Relaxed structures from a DFT study of Al on Hf's site next to F on O's site in HfO2 (Pca21)

They can include metastable forms and reference structures, such as a clean host or a free molecule. Learned potentials proposed many of the starting structures, and made any amorphous part.

A periodic cell (AlFHf47O95), relaxed in HSE06:
144
Lattice="-5.245 -10.0681 5.0615 -5.245 5.0341 -10.1229 5.245 -5.0341 -10.1229" pbc="T T T"
Hf -0.151 -1.128 -17.761
O -1.396 0.193 -16.502
O -1.427 -4.854 -16.445
O -0.709 -2.168 -15.929
Hf -2.464 -6.226 -15.167
Hf 0.153 -3.848 -15.187
Hf -2.442 -1.172 -15.203
Al -4.802 -8.926 -14.932
O -3.836 -5.224 -13.91
O -1.217 -4.839 -13.916
O -3.83 -0.194 -13.923
O -1.211 0.184 -13.946
O -4.53 -7.899 -13.368
O -1.912 -7.196 -13.363
O -4.546 -2.868 -13.379
O 0.695 -2.845 -13.396
O -1.925 -2.168 -13.386
Hf -0.17 -6.197 -12.652
Hf 2.442 -3.872 -12.669
Hf -0.178 -1.171 -12.659
Hf -2.807 1.181 -12.661
Hf -2.761 -8.873 -12.615
Hf -5.402 -6.227 -12.636
Hf -2.793 -3.854 -12.645
O 3.67 -5.001 -11.532
O -4.024 -10.258 -11.373
O -1.402 -9.888 -11.366
O -4.039 -5.221 -11.376
O 1.14 -5.187 -11.382
O -1.436 -4.843 -11.379
O -4.035 -0.181 -11.389
O -1.421 0.193 -11.4
O -0.72 -7.21 -10.851
O 1.948 -2.853 -10.851
O -0.708 -2.17 -10.86
O -3.334 2.193 -10.864
O -3.329 -7.887 -10.83
O -5.95 -7.206 -10.829
O -3.34 -2.852 -10.849
O -5.956 -2.175 -10.828
Hf -2.455 -11.254 -10.105
Hf -5.063 -8.89 -10.114
Hf 0.182 -8.871 -10.134
Hf -2.452 -6.202 -10.107
Hf 2.81 -6.18 -10.137
Hf -5.084 -3.866 -10.105
Hf 0.16 -3.85 -10.117
Hf -2.458 -1.171 -10.127
Hf -5.076 1.174 -10.121
O 4.177 -4.801 -9.008
O 1.447 -5.196 -8.858
O -1.193 -4.855 -8.851
O -3.836 -0.188 -8.857
O -6.462 0.196 -8.851
O -1.217 0.184 -8.866
O -3.819 -10.249 -8.84
O -1.195 -9.865 -8.847
O -3.828 -5.218 -8.844
O -6.457 -4.849 -8.844
O -1.89 -12.235 -8.281
O -4.525 -7.902 -8.293
O 0.726 -7.883 -8.324
O -7.15 -7.215 -8.313
O -1.912 -7.218 -8.307
O 3.344 -7.169 -8.3
O -4.542 -2.861 -8.306
O 0.731 -2.833 -8.337
O -7.189 -2.17 -8.277
O -1.911 -2.186 -8.332
O -4.522 2.2 -8.337
Hf -0.134 -11.209 -7.654
Hf -2.785 -8.902 -7.562
Hf 2.47 -8.863 -7.583
Hf -5.423 -6.207 -7.584
Hf -0.163 -6.212 -7.583
Hf -2.795 -3.856 -7.576
Hf 2.477 -3.848 -7.607
Hf -5.429 -1.182 -7.58
Hf -0.184 -1.177 -7.585
Hf -2.8 1.176 -7.589
Hf -8.1 -3.845 -7.507
O -4.057 -10.253 -6.309
O 1.187 -10.281 -6.318
O -1.413 -10.056 -6.307
O -4.039 -5.229 -6.315
O 1.217 -5.223 -6.328
O -6.684 -4.861 -6.313
O -1.412 -4.866 -6.322
O -4.049 -0.179 -6.331
O -1.413 0.183 -6.345
O -9.388 -5.139 -6.229
O -3.313 -7.921 -5.763
O 1.913 -7.905 -5.779
O -0.723 -7.261 -5.812
O -5.951 -7.2 -5.774
O -3.339 -2.86 -5.791
O 1.925 -2.861 -5.794
O -5.97 -2.188 -5.779
O -0.715 -2.19 -5.817
O -3.322 2.168 -5.775
F -0.627 -12.51 -5.691
O -8.626 -2.884 -5.681
Hf -5.096 -8.88 -5.057
Hf -2.45 -6.213 -5.051
Hf -2.449 -1.176 -5.059
Hf -2.532 -11.247 -4.993
Hf 0.171 -8.909 -5.039
Hf -7.714 -6.205 -5.042
Hf -5.075 -3.862 -5.044
Hf 0.178 -3.849 -5.048
O -3.843 -10.248 -3.785
O -1.214 -9.896 -3.793
O -9.029 -5.17 -3.771
O -3.819 -5.221 -3.787
O -1.198 -4.87 -3.799
O -6.435 -4.848 -3.777
O -3.843 -0.197 -3.803
O -1.209 0.191 -3.839
O -1.908 -7.218 -3.251
O -4.538 -2.86 -3.251
O 0.709 -2.85 -3.262
O -1.899 -2.202 -3.306
O -1.913 -12.224 -3.244
O -4.539 -7.898 -3.245
O -7.156 -7.207 -3.248
Hf -2.786 -8.886 -2.511
Hf -5.406 -6.21 -2.516
Hf -0.165 -6.211 -2.521
Hf -2.778 -3.847 -2.527
Hf -0.185 -1.135 -2.481
O -1.415 -9.882 -1.254
O -4.029 -5.22 -1.254
O -1.414 -4.863 -1.265
O -4.035 -10.261 -1.249
O -3.326 -7.891 -0.726
O -5.949 -7.208 -0.706
O -3.335 -2.843 -0.74
O -0.72 -2.216 -0.733
Hf -2.456 -11.236 0.025
Hf -5.074 -8.898 0.005
Hf -2.45 -6.216 0.013
O -3.832 -10.248 1.314
O -3.84 -5.214 1.275
O -4.541 -7.875 1.799

A periodic cell (AlFHf47O95, charge -2), relaxed in HSE06:
144
Lattice="-5.245 -10.0681 5.0615 -5.245 5.0341 -10.1229 5.245 -5.0341 -10.1229" pbc="T T T"
Hf -0.159 -1.175 -17.716
O -1.387 -4.865 -16.481
O -1.293 0.248 -16.431
O -0.697 -2.179 -15.924
O -3.26 -2.995 -15.789
Hf -2.459 -6.192 -15.193
Hf 0.175 -3.877 -15.206
Hf -2.437 -1.17 -15.205
O -3.849 -5.232 -13.904
O -1.231 -4.83 -13.931
O -1.217 0.179 -13.906
O -4.537 -7.904 -13.36
O -1.919 -7.205 -13.396
O 0.689 -2.857 -13.397
O -4.54 -2.838 -13.353
O -1.938 -2.152 -13.307
Hf -2.784 -8.893 -12.652
Hf -0.179 -6.192 -12.664
Hf 2.436 -3.858 -12.659
Hf -2.805 1.141 -12.677
Hf -5.43 -6.216 -12.627
Hf -2.812 -3.848 -12.638
Hf -0.18 -1.185 -12.632
O -3.985 -10.28 -11.389
O -1.396 -9.869 -11.381
O -4.045 -5.208 -11.375
O 1.206 -5.216 -11.418
O -1.41 -4.843 -11.38
O 3.825 -4.824 -11.368
O -4.029 -0.203 -11.444
O -1.418 0.187 -11.367
O -3.344 -7.884 -10.868
O -0.7 -7.206 -10.884
O 1.908 -2.845 -10.874
O -5.938 -2.152 -10.85
O -5.963 -7.197 -10.803
O -3.312 -2.882 -10.795
O -0.7 -2.169 -10.821
O -3.314 2.155 -10.838
Hf -5.062 1.175 -10.153
Hf -2.436 -11.251 -10.123
Hf -5.058 -8.907 -10.124
Hf 0.177 -8.857 -10.077
Hf -2.439 -6.22 -10.108
Hf 2.787 -6.203 -10.11
Hf 0.184 -3.868 -10.104
Hf -5.084 -3.837 -10.105
Hf -2.428 -1.207 -10.084
O -3.833 -10.26 -8.861
O -1.197 -9.927 -8.858
O 1.407 -5.149 -8.93
O -6.477 -4.856 -8.856
O -3.828 -0.195 -8.882
O -6.442 0.179 -8.9
O -3.845 -5.276 -8.84
O 4.034 -4.864 -8.841
O -1.233 -4.835 -8.815
O -1.19 0.159 -8.827
O -1.867 -7.325 -8.43
O 0.766 -2.792 -8.365
O -1.928 -12.237 -8.3
O -4.549 -7.911 -8.296
O 0.695 -7.895 -8.258
O -7.184 -7.211 -8.294
O 3.352 -7.23 -8.332
O -4.541 -2.904 -8.275
O -7.163 -2.178 -8.327
O -4.522 2.163 -8.321
O -1.894 -2.191 -8.226
Hf -0.171 -11.249 -7.578
Hf -2.791 -8.907 -7.598
Hf 2.438 -8.87 -7.572
Hf -5.433 -6.219 -7.595
Hf -8.042 -3.859 -7.59
Hf -5.406 -1.19 -7.62
Hf -2.782 1.161 -7.594
Hf -2.754 -3.984 -7.533
Hf 2.397 -3.924 -7.519
Hf -0.162 -1.218 -7.515
Hf -0.242 -6.166 -7.441
O 1.586 -5.612 -6.546
F -0.354 -4.228 -6.411
O -4.041 -10.269 -6.313
O 1.21 -10.285 -6.321
O -1.411 -9.872 -6.309
O -9.29 -5.213 -6.317
O -4.115 -5.212 -6.296
O -6.686 -4.855 -6.322
O -4.016 -0.216 -6.35
O -1.405 0.208 -6.313
O -0.709 -12.236 -5.758
O -3.331 -7.912 -5.806
O -5.948 -7.212 -5.766
O -8.572 -2.859 -5.774
O -5.938 -2.166 -5.794
O -3.322 2.155 -5.784
O -0.675 -7.143 -5.68
O -3.235 -2.944 -5.717
O 1.843 -2.945 -5.695
O -0.617 -2.025 -5.528
Hf -7.698 -6.226 -5.057
Hf -2.526 -6.193 -5.135
Hf 0.16 -13.925 -5.039
Hf -2.463 -11.259 -5.017
Hf -5.074 -8.909 -5.042
Hf 0.185 -8.893 -5.035
Hf -5.091 -3.846 -5.049
Hf -2.429 -1.193 -5.037
Al 0.203 -3.562 -4.808
O -1.219 -4.692 -3.973
O 1.349 -5.129 -3.922
O -3.813 -10.219 -3.78
O -1.206 -9.872 -3.772
O -9.076 -5.223 -3.794
O -3.863 -5.207 -3.788
O -6.464 -4.844 -3.793
O -3.857 -0.176 -3.817
O -1.236 0.238 -3.775
O -4.547 -2.842 -3.26
O -1.906 -12.257 -3.215
O -4.532 -7.879 -3.247
O -7.151 -7.21 -3.243
O -1.911 -7.148 -3.223
O 0.681 -2.843 -3.177
O -1.969 -2.09 -3.156
Hf -0.187 -6.119 -2.666
Hf -2.79 -3.844 -2.573
Hf -2.769 -8.855 -2.518
Hf -5.399 -6.19 -2.519
Hf -0.19 -1.142 -2.517
O -4.005 -10.245 -1.26
O -1.419 -9.883 -1.251
O -4.019 -5.203 -1.258
O -1.389 -4.825 -1.342
O -3.332 -7.883 -0.707
O -5.942 -7.205 -0.715
O -3.323 -2.862 -0.703
O -0.688 -2.151 -0.698
Hf -2.475 -11.279 0.003
Hf -5.076 -8.904 0.004
Hf -2.43 -6.188 -0.027
O -3.846 -10.254 1.271
O -3.816 -5.217 1.274
O -4.547 -7.9 1.822

A periodic cell (AlFHf47O95), relaxed in DD-r2SCAN (21.2% exact exchange):
144
Lattice="-5.2256 -10.0338 5.043 -5.2256 5.0169 -10.086 5.2256 -5.0169 -10.086" pbc="T T T"
Hf -0.15 -1.123 -17.692
O -1.414 -4.831 -16.383
O -1.382 0.2 -16.437
O -0.7 -2.152 -15.856
Hf -2.457 -6.203 -15.11
Hf 0.153 -3.837 -15.129
Hf -2.434 -1.165 -15.145
Al -4.79 -8.893 -14.872
O -3.829 -5.211 -13.857
O -1.22 -4.817 -13.863
O -3.824 -0.199 -13.87
O -1.215 0.191 -13.892
O -4.52 -7.877 -13.308
O -1.912 -7.163 -13.3
O -4.536 -2.865 -13.315
O 0.686 -2.843 -13.331
O -1.923 -2.153 -13.322
Hf -2.75 -8.845 -12.568
Hf -5.381 -6.202 -12.586
Hf -0.169 -6.174 -12.603
Hf 2.436 -3.861 -12.62
Hf -2.782 -3.842 -12.597
Hf -0.176 -1.164 -12.61
Hf -2.795 1.175 -12.612
O 3.67 -4.971 -11.481
O -1.407 0.199 -11.356
O -4.001 -10.228 -11.33
O -1.389 -9.847 -11.323
O -4.015 -5.208 -11.332
O 1.146 -5.176 -11.339
O -1.422 -4.82 -11.336
O -4.011 -0.186 -11.346
O -3.311 -7.867 -10.777
O -5.921 -7.173 -10.774
O -0.711 -7.177 -10.796
O -3.321 -2.85 -10.794
O 1.947 -2.852 -10.796
O -5.927 -2.159 -10.774
O -0.699 -2.155 -10.805
O -3.315 2.177 -10.809
Hf -2.446 -11.213 -10.066
Hf -5.046 -8.861 -10.075
Hf 0.181 -8.843 -10.094
Hf -2.444 -6.178 -10.069
Hf 2.799 -6.155 -10.099
Hf -5.066 -3.854 -10.065
Hf 0.16 -3.839 -10.079
Hf -2.449 -1.165 -10.087
Hf -5.057 1.169 -10.082
O 4.151 -4.774 -8.968
O -3.813 -10.219 -8.806
O -1.198 -9.826 -8.812
O -3.823 -5.206 -8.81
O 1.432 -5.185 -8.824
O -6.443 -4.824 -8.807
O -1.198 -4.831 -8.817
O -3.83 -0.193 -8.822
O -6.446 0.202 -8.817
O -1.22 0.19 -8.831
O 0.716 -7.864 -8.278
O -7.13 -7.182 -8.268
O -1.911 -7.185 -8.262
O 3.324 -7.135 -8.255
O -4.532 -2.858 -8.26
O 0.722 -2.832 -8.292
O -1.91 -2.17 -8.286
O -4.511 2.185 -8.291
O -1.891 -12.185 -8.234
O -4.515 -7.882 -8.248
O -7.169 -2.155 -8.232
Hf -0.133 -11.172 -7.622
Hf 2.462 -8.834 -7.553
Hf -5.402 -6.183 -7.553
Hf -0.16 -6.187 -7.555
Hf 2.472 -3.838 -7.58
Hf -0.181 -1.171 -7.555
Hf -2.789 1.171 -7.559
Hf -2.774 -8.873 -7.532
Hf -8.069 -3.835 -7.478
Hf -2.783 -3.845 -7.546
Hf -5.408 -1.175 -7.55
O 1.191 -10.251 -6.294
O -4.032 -10.224 -6.284
O -1.398 -10.012 -6.28
O -4.015 -5.217 -6.29
O 1.222 -5.21 -6.304
O -6.651 -4.837 -6.286
O -1.397 -4.842 -6.297
O -4.025 -0.184 -6.306
O -1.399 0.19 -6.319
O -9.342 -5.13 -6.204
O -0.713 -7.226 -5.777
O -3.321 -2.857 -5.755
O 1.926 -2.859 -5.76
O -0.706 -2.173 -5.781
F -0.626 -12.453 -5.658
O -3.294 -7.901 -5.727
O 1.912 -7.885 -5.743
O -5.923 -7.166 -5.738
O -5.944 -2.173 -5.743
O -3.303 2.153 -5.738
O -8.596 -2.88 -5.646
Hf -2.519 -11.208 -4.976
Hf -5.077 -8.851 -5.037
Hf 0.17 -8.88 -5.019
Hf -7.688 -6.18 -5.022
Hf -2.441 -6.189 -5.031
Hf -5.057 -3.851 -5.024
Hf 0.178 -3.837 -5.029
Hf -2.44 -1.17 -5.038
O -3.835 -10.22 -3.771
O -1.216 -9.856 -3.777
O -9.006 -5.154 -3.757
O -3.814 -5.21 -3.772
O -6.42 -4.825 -3.761
O -1.202 -4.846 -3.783
O -3.836 -0.201 -3.786
O -1.212 0.197 -3.821
O -1.898 -2.186 -3.278
O -1.91 -12.175 -3.219
O -4.529 -7.879 -3.218
O -7.137 -7.173 -3.22
O -1.908 -7.185 -3.225
O -4.528 -2.857 -3.225
O 0.701 -2.847 -3.236
Hf -2.775 -8.858 -2.501
Hf -5.386 -6.187 -2.505
Hf -0.164 -6.187 -2.51
Hf -2.768 -3.835 -2.515
Hf -0.182 -1.129 -2.47
O -1.401 -4.84 -1.258
O -4.012 -10.232 -1.244
O -1.401 -9.842 -1.247
O -4.006 -5.207 -1.248
O -3.308 -7.871 -0.709
O -5.921 -7.174 -0.688
O -3.316 -2.839 -0.723
O -0.711 -2.2 -0.715
Hf -2.448 -11.196 0.027
Hf -5.056 -8.87 0.007
Hf -2.442 -6.192 0.015
O -3.826 -10.217 1.309
O -3.832 -5.2 1.271
O -4.531 -7.856 1.807

A periodic cell (AlFHf47O95, charge -2), relaxed in DD-r2SCAN (21.2% exact exchange):
144
Lattice="-5.2256 -10.0338 5.043 -5.2256 5.0169 -10.086 5.2256 -5.0169 -10.086" pbc="T T T"
Hf -0.161 -1.169 -17.651
O -1.376 -4.843 -16.42
O -1.287 0.25 -16.372
O -0.689 -2.165 -15.853
O -3.242 -2.99 -15.719
Hf 0.173 -3.865 -15.151
Hf -2.452 -6.169 -15.136
Hf -2.43 -1.167 -15.145
O -3.844 -5.22 -13.853
O -1.235 -4.808 -13.88
O -1.219 0.183 -13.856
O -4.528 -7.884 -13.299
O -1.919 -7.173 -13.336
O 0.68 -2.855 -13.336
O -4.53 -2.836 -13.293
O -1.938 -2.137 -13.245
Hf -2.775 -8.864 -12.604
Hf -5.41 -6.193 -12.58
Hf -0.178 -6.169 -12.617
Hf -2.801 -3.837 -12.592
Hf 2.427 -3.847 -12.612
Hf -0.178 -1.178 -12.585
Hf -2.794 1.136 -12.631
O 1.209 -5.205 -11.375
O -4.006 -0.21 -11.401
O -3.966 -10.25 -11.347
O -1.385 -9.83 -11.338
O -4.022 -5.197 -11.332
O -1.398 -4.82 -11.339
O 3.818 -4.802 -11.327
O -1.405 0.194 -11.327
O -3.327 -7.864 -10.816
O -5.937 -7.166 -10.751
O -0.693 -7.174 -10.834
O 1.905 -2.843 -10.824
O -0.694 -2.154 -10.771
O -5.91 -2.138 -10.797
O -3.298 2.14 -10.786
O -3.295 -2.879 -10.745
Hf -2.43 -11.212 -10.085
Hf -5.041 -8.877 -10.086
Hf -2.431 -6.196 -10.07
Hf 2.773 -6.18 -10.072
Hf 0.181 -3.857 -10.068
Hf -5.065 -3.826 -10.064
Hf -5.047 1.169 -10.115
Hf 0.173 -8.829 -10.039
Hf -2.423 -1.199 -10.05
O 1.389 -5.142 -8.891
O -6.429 0.185 -8.866
O -3.826 -10.231 -8.828
O -1.2 -9.889 -8.825
O -3.836 -5.262 -8.806
O -6.461 -4.835 -8.823
O -1.235 -4.814 -8.783
O 4.007 -4.84 -8.808
O -3.823 -0.2 -8.849
O -1.195 0.165 -8.797
O -1.864 -7.296 -8.391
O -1.927 -12.19 -8.258
O -4.539 -7.891 -8.254
O -7.164 -7.18 -8.252
O 3.333 -7.199 -8.291
O 0.759 -2.786 -8.33
O -7.142 -2.164 -8.284
O -4.513 2.149 -8.278
O 0.686 -7.875 -8.215
O -4.529 -2.901 -8.23
O -1.892 -2.176 -8.183
Hf -2.779 -8.879 -7.569
Hf -5.413 -6.195 -7.566
Hf -8.013 -3.848 -7.561
Hf -5.386 -1.185 -7.592
Hf -2.772 1.155 -7.566
Hf -0.17 -11.209 -7.55
Hf 2.43 -8.843 -7.545
Hf -2.739 -3.971 -7.497
Hf 2.385 -3.913 -7.491
Hf -0.161 -1.21 -7.49
Hf -0.243 -6.142 -7.413
O 1.577 -5.593 -6.516
F -0.355 -4.203 -6.394
O 1.211 -10.254 -6.298
O -4.018 -10.24 -6.288
O -1.399 -9.833 -6.285
O -9.25 -5.201 -6.294
O -4.099 -5.196 -6.273
O -6.657 -4.832 -6.298
O -3.994 -0.221 -6.326
O -1.393 0.212 -6.291
O -3.314 -7.89 -5.775
O -5.911 -2.151 -5.759
O -3.304 2.14 -5.75
O -0.702 -12.186 -5.724
O -5.923 -7.18 -5.733
O -8.536 -2.856 -5.741
O -3.218 -2.941 -5.68
O 1.837 -2.942 -5.663
O -0.667 -7.112 -5.647
O -0.61 -2.014 -5.496
Hf -2.517 -6.169 -5.115
Hf 0.156 -13.88 -5.02
Hf -2.457 -11.22 -4.997
Hf -5.056 -8.879 -5.024
Hf 0.181 -8.864 -5.017
Hf -7.673 -6.202 -5.038
Hf -5.076 -3.835 -5.03
Hf -2.422 -1.186 -5.019
Al 0.199 -3.552 -4.789
O -1.221 -4.671 -3.963
O 1.337 -5.116 -3.908
O -3.809 -10.19 -3.764
O -1.21 -9.832 -3.759
O -9.052 -5.211 -3.78
O -3.857 -5.194 -3.774
O -6.45 -4.823 -3.779
O -3.851 -0.182 -3.803
O -1.239 0.241 -3.763
O -1.907 -12.208 -3.188
O -4.521 -7.858 -3.223
O -7.132 -7.178 -3.219
O -1.911 -7.116 -3.197
O -4.538 -2.84 -3.235
O 0.671 -2.843 -3.154
O -1.97 -2.077 -3.132
Hf -0.185 -6.098 -2.655
Hf -2.78 -3.833 -2.563
Hf -2.759 -8.827 -2.507
Hf -5.38 -6.167 -2.509
Hf -0.19 -1.138 -2.508
O -3.984 -10.215 -1.254
O -3.998 -5.19 -1.253
O -1.376 -4.802 -1.339
O -1.406 -9.844 -1.245
O -3.315 -7.863 -0.692
O -5.915 -7.174 -0.7
O -3.306 -2.86 -0.688
O -0.681 -2.137 -0.683
Hf -2.468 -11.24 0.004
Hf -5.058 -8.875 0.005
Hf -2.423 -6.165 -0.027
O -3.839 -10.226 1.267
O -3.811 -5.206 1.269
O -4.538 -7.881 1.828

A periodic cell (AlFHf47O95), relaxed in r2SCAN:
144
Lattice="-5.2462 -10.0603 5.0588 -5.2462 5.0301 -10.1176 5.2462 -5.0301 -10.1176" pbc="T T T"
Hf -0.151 -1.126 -17.75
O -1.391 0.201 -16.488
O -1.424 -4.842 -16.432
O -0.701 -2.159 -15.904
Hf -2.465 -6.219 -15.16
Hf 0.154 -3.846 -15.178
Hf -2.443 -1.169 -15.195
Al -4.809 -8.915 -14.922
O -3.838 -5.225 -13.898
O -1.219 -4.828 -13.904
O -3.835 -0.202 -13.912
O -1.215 0.193 -13.935
O -4.555 -2.872 -13.356
O 0.687 -2.85 -13.372
O -1.933 -2.159 -13.363
O -4.538 -7.894 -13.348
O -1.921 -7.182 -13.341
Hf 2.445 -3.869 -12.661
Hf -0.177 -1.167 -12.652
Hf -2.808 1.178 -12.655
Hf -2.76 -8.868 -12.608
Hf -5.402 -6.218 -12.627
Hf -0.169 -6.19 -12.645
Hf -2.793 -3.852 -12.638
O 3.677 -4.986 -11.516
O -4.021 -10.257 -11.364
O -1.399 -9.872 -11.356
O -4.036 -5.223 -11.365
O 1.144 -5.192 -11.371
O -1.433 -4.831 -11.369
O -4.032 -0.188 -11.38
O -1.418 0.202 -11.39
O -3.322 -7.887 -10.809
O -5.943 -7.193 -10.807
O -0.712 -7.196 -10.829
O -3.332 -2.856 -10.827
O 1.956 -2.859 -10.83
O -5.948 -2.166 -10.807
O -0.7 -2.161 -10.839
O -3.328 2.186 -10.844
Hf -2.455 -11.243 -10.1
Hf -5.065 -8.885 -10.109
Hf 0.183 -8.866 -10.128
Hf -2.453 -6.195 -10.102
Hf 2.808 -6.173 -10.131
Hf -5.086 -3.863 -10.099
Hf 0.16 -3.848 -10.112
Hf -2.459 -1.167 -10.121
Hf -5.078 1.172 -10.115
O 4.17 -4.787 -8.996
O -1.22 0.192 -8.857
O -3.823 -10.247 -8.832
O -1.198 -9.849 -8.838
O -3.833 -5.221 -8.835
O 1.442 -5.2 -8.85
O -6.463 -4.835 -8.832
O -1.198 -4.842 -8.843
O -3.84 -0.195 -8.848
O -6.467 0.204 -8.843
O -1.899 -12.219 -8.262
O -4.534 -7.902 -8.273
O 0.718 -7.883 -8.305
O -7.159 -7.202 -8.294
O -1.92 -7.204 -8.287
O 3.337 -7.156 -8.279
O -4.551 -2.864 -8.286
O 0.723 -2.839 -8.316
O -7.198 -2.161 -8.258
O -1.919 -2.176 -8.312
O -4.531 2.192 -8.317
Hf -0.134 -11.199 -7.648
Hf -2.785 -8.896 -7.557
Hf 2.471 -8.857 -7.579
Hf -5.424 -6.2 -7.579
Hf -0.162 -6.203 -7.58
Hf -2.795 -3.854 -7.572
Hf 2.481 -3.849 -7.606
Hf -5.43 -1.177 -7.576
Hf -0.183 -1.174 -7.581
Hf -2.8 1.174 -7.585
Hf -8.101 -3.844 -7.504
O -4.054 -10.253 -6.302
O 1.191 -10.28 -6.311
O -1.408 -10.04 -6.299
O -4.036 -5.233 -6.308
O 1.222 -5.226 -6.321
O -1.408 -4.853 -6.315
O -6.683 -4.849 -6.304
O -4.046 -0.186 -6.323
O -1.41 0.192 -6.336
O -9.388 -5.139 -6.222
O 1.921 -7.905 -5.76
O -5.944 -7.186 -5.755
O -0.714 -7.246 -5.795
O -3.332 -2.864 -5.773
O 1.935 -2.866 -5.777
O -5.964 -2.179 -5.761
O -0.706 -2.18 -5.799
O -3.315 2.16 -5.756
F -0.625 -12.491 -5.677
O -3.305 -7.922 -5.744
O -8.625 -2.885 -5.666
Hf -5.097 -8.874 -5.055
Hf -2.449 -1.173 -5.055
Hf -2.529 -11.238 -4.992
Hf 0.171 -8.903 -5.036
Hf -7.718 -6.197 -5.04
Hf -2.451 -6.205 -5.049
Hf -5.077 -3.861 -5.042
Hf 0.179 -3.847 -5.046
O -3.846 -10.248 -3.78
O -1.215 -9.881 -3.786
O -9.037 -5.168 -3.767
O -3.824 -5.225 -3.782
O -1.201 -4.858 -3.794
O -6.44 -4.835 -3.771
O -3.845 -0.203 -3.795
O -1.211 0.198 -3.83
O -1.907 -2.193 -3.289
O -1.918 -12.21 -3.23
O -4.548 -7.899 -3.228
O -7.167 -7.192 -3.231
O -1.917 -7.205 -3.235
O -4.547 -2.864 -3.235
O 0.701 -2.854 -3.246
Hf -2.786 -8.881 -2.51
Hf -5.407 -6.203 -2.515
Hf -0.165 -6.203 -2.52
Hf -2.779 -3.846 -2.526
Hf -0.182 -1.131 -2.479
O -1.411 -4.851 -1.26
O -4.032 -10.261 -1.245
O -1.412 -9.866 -1.248
O -4.026 -5.223 -1.25
O -3.319 -7.891 -0.711
O -5.942 -7.195 -0.692
O -3.328 -2.847 -0.726
O -0.712 -2.206 -0.716
Hf -2.457 -11.226 0.024
Hf -5.075 -8.893 0.005
Hf -2.451 -6.208 0.013
O -3.835 -10.247 1.316
O -3.843 -5.215 1.277
O -4.551 -7.876 1.812
